Relaxed structures: Im-3m Fe(100) on R-3m CuCrO2(1-102)

2 cells of Fe(100) on 1 of CuCrO2(1-102), with [001] along [11-20]; the film is strained by +4.4% and +4.0% in the plane and −4.6% along its normal. The learned potential PET-MAD placed the film on the substrate, for up to three pairs of terminations. DFT then relaxed up to 6 Å on each side of the interface, with the rest of the substrate held and the rest of the film rigid, and the same atoms of each slab alone.

The interface (8 Cr, 8 Cu, 18 Fe and 16 O atoms), relaxed in r2SCAN+rVV10:
50
Lattice="2.9692 0 0 0 5.962 0 0 0 44.8" pbc="T T F"
O 0.002 3.904 7.166
Cu 0.001 5.671 7.736
Cr 1.486 2.896 7.755
O 2.968 1.534 8.13
O 1.485 3.154 9.672
Cr 2.968 1.928 10.113
Cu 1.486 4.929 10.165
O 1.484 0.74 10.646
O 0 2.414 12.057
Cr 1.485 1.199 12.572
Cu 0 4.18 12.572
O 0 5.946 13.086
O 1.485 1.718 14.489
Cr 0 0.502 15.003
Cu 1.485 3.484 15.003
O 1.485 5.25 15.518
O 0 1.021 16.92
Cu 0 2.787 17.435
Cr 1.485 5.768 17.435
O 0 4.553 17.95
O 1.485 0.324 19.352
Cu 1.485 2.09 19.867
Cr 0 5.071 19.867
O 1.485 3.857 20.375
O 0 5.565 21.781
Cu 0 1.377 22.265
Cr 1.485 4.343 22.292
O 0 3.146 22.779
O 1.485 4.814 24.243
Cu 1.485 0.638 24.535
Cr 0 3.598 24.736
O 1.485 2.379 25.001
Fe 1.485 5.209 26.836
Fe 1.485 2.041 26.891
Fe 0.001 3.62 28.066
Fe 0.001 0.607 28.173
Fe 1.485 2.132 29.51
Fe 1.485 5.076 29.512
Fe 0.001 0.625 30.881
Fe 0.001 3.602 30.864
Fe 1.485 2.112 32.231
Fe 1.485 5.093 32.231
Fe 0.001 0.622 33.592
Fe 0.001 3.603 33.592
Fe 1.485 2.112 34.953
Fe 1.485 5.093 34.953
Fe 0.001 0.622 36.315
Fe 0.001 3.603 36.315
Fe 1.485 2.112 37.676
Fe 1.485 5.093 37.676

The slab of R-3m CuCrO2(1-102) alone (8 Cr, 8 Cu and 16 O atoms), relaxed in r2SCAN+rVV10:
32
Lattice="2.9692 0 0 0 5.962 0 0 0 32" pbc="T T F"
O 0.002 3.904 6.943
Cr 1.486 2.896 7.532
Cu 0.001 5.671 7.513
O 2.968 1.534 7.907
O 1.485 3.154 9.449
Cr 2.968 1.928 9.89
Cu 1.486 4.929 9.942
O 1.484 0.74 10.423
O 0 2.414 11.834
Cr 1.485 1.199 12.349
Cu 0 4.18 12.349
O 0 5.946 12.863
O 1.485 1.718 14.266
Cr 0 0.502 14.78
Cu 1.485 3.484 14.78
O 1.485 5.25 15.295
O 0 1.021 16.697
Cu 0 2.787 17.212
Cr 1.485 5.768 17.212
O 0 4.553 17.727
O 1.485 0.324 19.129
Cu 1.485 2.09 19.644
Cr 0 5.071 19.644
O 1.485 3.858 20.161
O 2.969 5.553 21.568
Cu 2.969 1.346 22.087
Cr 1.484 4.353 22.088
O 2.969 3.125 22.548
O 1.484 4.771 24.04
Cu 1.484 0.617 24.401
Cr 2.969 3.448 24.434
O 1.484 2.355 24.942

The strained slab of Im-3m Fe(100) alone (18 Fe atoms), relaxed in r2SCAN+rVV10:
18
Lattice="2.9692 0 0 0 5.962 0 0 0 24" pbc="T T F"
Fe 1.485 2.044 6.631
Fe 1.485 5.025 6.631
Fe 0.001 0.554 7.887
Fe 0.001 3.535 7.887
Fe 1.485 2.044 9.276
Fe 1.485 5.025 9.276
Fe 0.001 0.553 10.644
Fe 0.001 3.534 10.644
Fe 1.485 2.044 12
Fe 1.485 5.025 12
Fe 0.001 0.553 13.361
Fe 0.001 3.534 13.361
Fe 1.485 2.044 14.723
Fe 1.485 5.025 14.723
Fe 0.001 0.553 16.084
Fe 0.001 3.534 16.084
Fe 1.485 2.044 17.446
Fe 1.485 5.025 17.446
